Relaxed structures: CuAl2 with Pd on 1 of 8 Cu sites and Bi on 5 of 16 Al sites

The cell and atoms relaxed within their starting symmetry. The learned potential PET-MAD chose the sites of any additives.

The crystal (Al11Bi5Cu7Pd), relaxed in r2SCAN:
24
Lattice="8.2983 -0.2554 0.0929 -3.4879 7.64 -0.0743 -3.0822 -3.2125 7.0579" pbc="T T T"
Al 1.404 1.829 0.06
Bi -1.223 4.892 0.079
Bi 4.211 0.842 0.46
Pd 1.557 4.17 0.979
Cu -0.485 0.497 1.054
Al 1.777 -0.424 1.673
Bi 4.384 3.594 1.745
Al 2.368 6.367 2.227
Al 0.056 2.64 2.392
Cu -0.011 5.319 2.796
Cu -2.227 1.561 2.853
Al -0.325 0.073 3.435
Al 3.837 0.224 3.382
Al 2.053 3.988 3.607
Al -1.755 3.857 4.037
Cu 1.714 -1.095 4.129
Cu -4.085 2.744 4.369
Al 1.788 1.487 4.581
Al -3.959 5.321 4.681
Al -2.28 0.875 5.274
Bi 4.105 -1.69 5.598
Cu 0.044 -0.048 5.859
Cu -5.644 3.961 6.012
Bi -0.078 2.803 6.393
